Relaxed point defects in La4Ir2Te (R-3m)

Each is one defect in a periodic cell, named by the atoms that it adds and removes. Nearby atoms may have rearranged, and its site needn't be the most stable one. Unless it was free, the lattice is the bulk crystal's, which may come from another functional.

One Ir vacancy (Ir13La28Te7), relaxed in r2SCAN+D4:
48
Lattice="10.6794 -3.6995 0 2.1359 -11.0984 0 12.8153 -19.7304 -13.9563" pbc="T T T"
Te 23.498 -30.806 -13.945
Te 21.376 -27.146 -13.947
Te 14.931 -23.438 -13.948
Te 19.224 -23.431 -13.947
La 21.262 -29.659 -11.797
La 15.053 -25.947 -11.797
La 12.808 -22.084 -11.797
La 19.255 -25.91 -11.74
La 17.057 -22.219 -11.741
La 21.353 -22.162 -11.738
La 14.948 -18.496 -11.729
Ir 17.032 -24.656 -10.099
Ir 10.698 -21.018 -10.099
Ir 14.913 -21.003 -10.096
Ir 19.255 -20.923 -10.1
Ir 17.135 -17.278 -10.094
Ir 12.798 -17.215 -10.092
La 10.627 -23.42 -8.675
La 14.993 -23.392 -8.674
La 19.225 -23.432 -8.706
La 12.802 -19.752 -8.68
La 17.108 -19.736 -8.681
La 10.693 -16.087 -8.673
La 14.942 -16.012 -8.679
La 10.682 -18.497 -5.252
La 14.953 -18.493 -5.254
La 8.558 -14.786 -5.268
La 12.798 -14.778 -5.272
La 10.677 -11.113 -5.273
La 6.405 -11.101 -5.249
La 14.96 -11.092 -5.25
Ir 8.548 -17.258 -3.853
Ir 12.815 -17.258 -3.865
Ir 6.413 -13.567 -3.854
Ir 14.949 -13.563 -3.861
Ir 8.548 -9.87 -3.86
Ir 12.815 -9.863 -3.864
Ir 10.679 -13.562 -3.836
La 10.676 -16.037 -2.212
La 4.261 -12.337 -2.234
La 8.548 -12.333 -2.208
La 12.815 -12.32 -2.225
La 6.416 -8.636 -2.232
La 10.683 -8.634 -2.234
La 4.274 -4.926 -2.22
Te 12.814 -14.772 -0.012
Te 6.382 -11.112 -0.013
Te 4.296 -7.409 -0.014

One La vacancy (Ir14La27Te7), relaxed in r2SCAN+rVV10:
48
Lattice="10.658 -3.692 0 2.1316 -11.0761 0 12.7896 -19.6909 -13.9288" pbc="T T T"
Te 19.175 -30.77 -13.927
Te 23.449 -30.772 -13.924
Te 17.062 -27.076 -13.922
Te 21.326 -27.064 -13.926
Te 14.916 -23.394 -13.92
Te 19.181 -23.376 -13.921
La 21.312 -29.534 -11.709
La 14.929 -25.893 -11.675
La 19.223 -25.811 -11.678
La 21.349 -22.182 -11.693
La 12.799 -22.106 -11.692
La 17.007 -22.136 -11.676
La 14.878 -18.475 -11.693
Ir 12.807 -24.612 -10.077
Ir 17.051 -24.617 -10.056
Ir 19.174 -20.94 -10.077
Ir 17.04 -17.21 -10.076
Ir 10.88 -20.803 -9.962
Ir 14.71 -20.785 -9.963
Ir 12.778 -17.486 -9.962
La 19.294 -23.448 -8.723
La 10.667 -23.281 -8.742
La 14.913 -23.26 -8.721
La 16.956 -19.737 -8.743
La 10.741 -16.064 -8.742
La 14.811 -16.075 -8.718
La 10.708 -18.459 -5.318
La 14.9 -18.496 -5.317
La 8.53 -14.763 -5.296
La 12.777 -14.722 -5.261
La 6.369 -11.112 -5.266
La 14.976 -11.082 -5.266
La 10.637 -11.029 -5.318
Ir 8.554 -17.226 -3.864
Ir 12.795 -17.235 -3.891
Ir 6.387 -13.563 -3.861
Ir 10.644 -13.512 -3.865
Ir 8.527 -9.84 -3.89
Ir 12.789 -9.847 -3.894
Ir 14.926 -13.539 -3.837
La 10.646 -15.998 -2.221
La 4.263 -12.328 -2.209
La 8.529 -12.308 -2.213
La 12.787 -12.289 -2.212
La 6.408 -8.615 -2.203
La 10.658 -8.616 -2.227
La 4.264 -4.922 -2.205
Te 12.788 -14.767 -0.019
